Relaxed surfaces of TiFeSi2Co4 (P4/mmm)

Miller indices refer to the conventional cell with roughly a = 4.0 Å, c = 5.7 Å. A slab's termination, or an adsorbate's site, needn't be the most stable one. Unless it was free, the lattice is the bulk crystal's, which may come from another functional.

A (100) slab (12 Co, 3 Fe, 6 Si and 3 Ti atoms, net moment 19.5 μB), relaxed in RPBE with the first 12 atoms held:
24
Lattice="4.0778 0 0 0 5.6901 0 0 0 24.8946" pbc="T T F"
Ti 0 0 5.993
Si 0 2.845 6.08
Co 2.039 1.508 6.264
Co 2.039 4.183 6.264
Si 2.039 0 8.093
Co 0 1.424 8.137
Co 0 4.267 8.137
Fe 2.039 2.845 8.197
Ti 0 0 10.178
Co 2.039 1.449 10.178
Si 0 2.845 10.178
Co 2.039 4.241 10.178
Si 2.039 0 12.213
Co 0 1.464 12.204
Fe 2.039 2.845 12.201
Co 0 4.226 12.204
Co 2.039 1.467 14.207
Co 2.039 4.223 14.207
Ti 0 0 14.263
Si 0 2.845 14.302
Co 0 1.389 16.167
Co 0 4.301 16.167
Si 2.039 0 16.253
Fe 2.039 2.845 16.298

A (100) slab with Cl added as an adsorbate (1 Cl, 24 Co, 6 Fe, 12 Si and 6 Ti atoms, net moment 39 μB), relaxed in RPBE with the first 24 atoms held:
49
Lattice="4.0778 5.6901 0 -4.0778 5.6901 0 0 0 24.8946" pbc="T T F"
Fe -2.039 2.845 6.086
Fe 2.039 2.845 6.086
Si -2.039 5.69 6.129
Si 2.039 5.69 6.129
Co 0 1.39 6.217
Co 0 4.3 6.217
Co 0 7.08 6.217
Co 0 9.99 6.217
Ti 0 0 8.118
Si 0 2.845 8.086
Ti 0 5.69 8.118
Si 0 8.535 8.086
Co -2.039 4.224 8.176
Co 2.039 4.224 8.176
Co -2.039 7.157 8.176
Co 2.039 7.157 8.176
Co 0 1.449 10.178
Fe -2.039 2.845 10.178
Fe 2.039 2.845 10.178
Co 0 4.241 10.178
Si -2.039 5.69 10.178
Si 2.039 5.69 10.178
Co 0 7.139 10.178
Co 0 9.932 10.178
Ti 0 0 12.213
Si 0 2.845 12.225
Co -2.039 4.255 12.192
Co 2.039 4.256 12.181
Ti 0 5.69 12.213
Co -2.039 7.125 12.192
Co 2.039 7.125 12.181
Si 0 8.535 12.225
Fe 2.039 2.851 14.19
Fe 2.039 8.529 14.19
Co -0.011 1.416 14.253
Co 0.011 4.274 14.253
Si -2.039 5.69 14.271
Si 2.039 5.69 14.265
Co 0.011 7.106 14.253
Co -0.011 9.964 14.253
Co -2.039 4.224 16.096
Co 2.039 4.18 16.104
Co -2.039 7.156 16.096
Co 2.039 7.201 16.104
Si 0 2.845 16.254
Si 0 8.535 16.254
Ti -4.018 5.69 16.446
Ti -0.06 5.69 16.445
Cl 2.038 5.689 18.042

A (100) slab (24 Co, 6 Fe, 12 Si and 6 Ti atoms, net moment 39 μB), relaxed in RPBE with the first 24 atoms held:
48
Lattice="4.0778 5.6901 0 -4.0778 5.6901 0 0 0 24.8946" pbc="T T F"
Fe -2.039 2.845 6.086
Fe 2.039 2.845 6.086
Si -2.039 5.69 6.129
Si 2.039 5.69 6.129
Co 0 1.39 6.217
Co 0 4.3 6.217
Co 0 7.08 6.217
Co 0 9.99 6.217
Ti 0 0 8.118
Si 0 2.845 8.086
Ti 0 5.69 8.118
Si 0 8.535 8.086
Co -2.039 4.224 8.176
Co 2.039 4.224 8.176
Co -2.039 7.157 8.176
Co 2.039 7.157 8.176
Co 0 1.449 10.178
Fe -2.039 2.845 10.178
Fe 2.039 2.845 10.178
Co 0 4.241 10.178
Si -2.039 5.69 10.178
Si 2.039 5.69 10.178
Co 0 7.139 10.178
Co 0 9.932 10.178
Ti 0 0 12.22
Si 0 2.845 12.22
Co -2.039 4.257 12.187
Co 2.039 4.256 12.187
Ti 0 5.69 12.219
Co -2.039 7.124 12.187
Co 2.039 7.124 12.187
Si 0 8.535 12.22
Fe -2.039 2.845 14.177
Fe 2.039 2.845 14.177
Co 0 1.424 14.252
Co 0 4.266 14.252
Si -2.039 5.69 14.293
Si 2.039 5.69 14.294
Co 0 7.114 14.252
Co 0 9.957 14.252
Co -2.039 4.182 16.117
Co 2.039 4.181 16.118
Co -2.039 7.199 16.117
Co 2.039 7.199 16.118
Si 0 2.845 16.309
Si 0 8.535 16.309
Ti 0 0 16.395
Ti -0.001 5.69 16.394
